Relaxed structures from a DFT study of gaseous IrH(PF3)2; name: hydridobis(trifluorophosphine)iridium

They can include metastable forms and fragments. An ion may have rearranged or come apart. Learned potentials proposed many of the starting structures.

The neutral form of IrH(PF3)2 (6 F, 1 H, 1 Ir and 2 P atoms, singlet), relaxed in ωB97X-D3(BJ):
10
pbc="F F F"
Ir -0.348 -0.395 -0.65
H -0.143 1.116 -0.846
F -3.266 0.871 0.372
P -1.907 0.188 0.751
F -1.448 1.248 1.797
F -2.468 -0.888 1.739
F 2.661 -0.353 -2.124
P 1.818 -0.522 -0.812
F 2.577 0.542 0.038
F 2.523 -1.807 -0.265

The cation of IrH(PF3)2 (6 F, 1 H, 1 Ir and 2 P atoms, charge +1, doublet), relaxed in ωB97X-D3(BJ):
10
pbc="F F F"
Ir 0.091 -0.221 -0.255
H -0.34 0.752 0.851
F -2.164 -1.761 1.505
P -0.678 -1.86 1.146
F -0.008 -1.889 2.523
F -0.551 -3.32 0.692
F -0.333 2.686 -1.64
P 0.768 1.653 -1.383
F 1.379 1.478 -2.779
F 1.836 2.481 -0.662

The anion of IrH(PF3)2 (6 F, 1 H, 1 Ir and 2 P atoms, charge -1, doublet), relaxed in ωB97X-D3(BJ):
10
pbc="F F F"
Ir 0.309 -0.707 -1.018
H 1.276 -0.657 -2.398
F 0.299 2.532 -0.933
P 0.909 1.183 -0.335
F 0.72 1.623 1.182
F 2.423 1.679 -0.423
F -2.554 -1.754 0.193
P -1.07 -1.257 0.524
F -1.545 -0.22 1.636
F -0.768 -2.422 1.573
